Relaxed surfaces of ErHg (Pm-3m)

Miller indices refer to the conventional cell with roughly a = 3.6 Å. A slab's termination, or an adsorbate's site, needn't be the most stable one. Unless it was free, the lattice is the bulk crystal's, which may come from another functional.

A (110) slab (6 Er and 6 Hg atoms), relaxed in r2SCAN:
12
Lattice="3.654 0 0 0 5.1675 0 0 0 28.1988" pbc="T T F"
Er 0 0 7.658
Hg 1.827 2.584 7.701
Hg 1.827 0 10.194
Er 0 2.584 10.253
Er 0 0 12.791
Hg 1.827 2.584 12.821
Hg 1.827 0 15.378
Er 0 2.584 15.407
Er 0 0 17.946
Hg 1.827 2.584 18.004
Hg 1.827 0 20.498
Er 0 2.584 20.54

A (211) slab (10 Er and 10 Hg atoms), relaxed in r2SCAN:
20
Lattice="5.1675 0 0 0 6.3289 0 0 0 28.7056" pbc="T T F"
Hg 0 3.201 7.799
Er 0 0.064 7.858
Hg 2.584 1.094 8.961
Er 2.584 4.187 9.055
Er 0 2.089 10.692
Hg 0 5.189 10.668
Er 2.584 0.002 12.058
Hg 2.584 3.212 12.084
Hg 0 1.029 13.676
Er 0 4.227 13.669
Er 2.584 2.102 15.037
Hg 2.584 5.3 15.03
Hg 0 3.116 16.622
Er 0 6.327 16.648
Hg 2.584 1.14 18.038
Er 2.584 4.24 18.013
Er 0 2.142 19.651
Hg 0 5.235 19.745
Er 2.584 6.265 20.847
Hg 2.584 3.128 20.907

A (111) slab (14 Er and 14 Hg atoms), relaxed in r2SCAN:
28
Lattice="5.1675 0 0 0 8.9504 0 0 0 30.0474" pbc="T T F"
Hg 0 8.949 7.873
Er 0 2.971 8.833
Er 2.584 7.452 8.78
Hg 2.584 1.53 9.589
Hg 0 5.928 9.614
Er 2.584 4.464 10.781
Er 0 8.944 10.825
Hg 2.584 7.457 11.841
Hg 0 2.976 11.899
Er 2.584 1.484 12.921
Er 0 5.965 12.906
Hg 0 0 13.988
Hg 2.584 4.47 13.969
Er 0 2.983 15.024
Er 2.584 7.459 15.024
Hg 2.584 1.497 16.078
Hg 0 5.967 16.06
Er 0 0.002 17.141
Er 2.584 4.483 17.127
Hg 0 2.991 18.148
Hg 2.584 7.461 18.206
Er 0 5.974 19.222
Er 2.584 1.502 19.266
Hg 0 0.039 20.433
Hg 2.584 4.437 20.459
Er 0 2.996 21.214
Er 2.584 7.465 21.268
Hg 0 5.969 22.174

A (221) slab (26 Er and 26 Hg atoms), relaxed in r2SCAN:
52
Lattice="8.1706 0 0 -3.2682 9.8047 0 0 0 31.114" pbc="T T F"
Hg 0.921 0.311 7.838
Er 1.602 3.258 8.431
Er -0.033 8.161 8.439
Hg 2.379 6.239 8.917
Hg 4.039 1.344 8.966
Er 4.898 4.353 9.425
Er 3.26 9.256 9.4
Hg 7.286 2.482 9.924
Hg 5.654 7.278 9.886
Er 1.566 0.513 10.733
Er -0.068 5.433 10.673
Hg 2.455 3.546 11.313
Hg 0.829 8.441 11.324
Er 4.932 1.647 11.907
Er 3.307 6.543 11.896
Hg 5.711 4.628 12.531
Hg 4.065 9.525 12.494
Er 0.011 2.727 13.118
Er -1.62 7.63 13.121
Hg 2.47 0.822 13.74
Hg 0.831 5.723 13.729
Er 3.265 3.814 14.361
Er 1.636 8.714 14.351
Hg 5.724 1.912 14.945
Hg 4.094 6.809 14.94
Er 0 0 15.557
Er -1.634 4.902 15.557
Hg 0.809 2.996 16.174
Hg -0.822 7.893 16.169
Er 3.266 1.091 16.763
Er 1.638 5.991 16.753
Hg 4.072 4.082 17.385
Hg 2.433 8.983 17.373
Er 6.523 2.175 17.993
Er 4.891 7.077 17.996
Hg 0.838 0.28 18.62
Hg -0.808 5.177 18.583
Er 1.596 3.262 19.218
Er -0.03 8.157 19.207
Hg 4.073 1.364 19.79
Hg 2.447 6.259 19.801
Er 4.97 4.372 20.441
Er 3.337 9.292 20.381
Hg -0.752 2.527 21.228
Hg -2.384 7.322 21.19
Er 1.642 0.548 21.714
Er 0.005 5.452 21.689
Hg 0.864 8.46 22.148
Hg 2.523 3.565 22.197
Er 4.935 1.644 22.675
Er 3.3 6.547 22.683
Hg 3.981 9.494 23.276
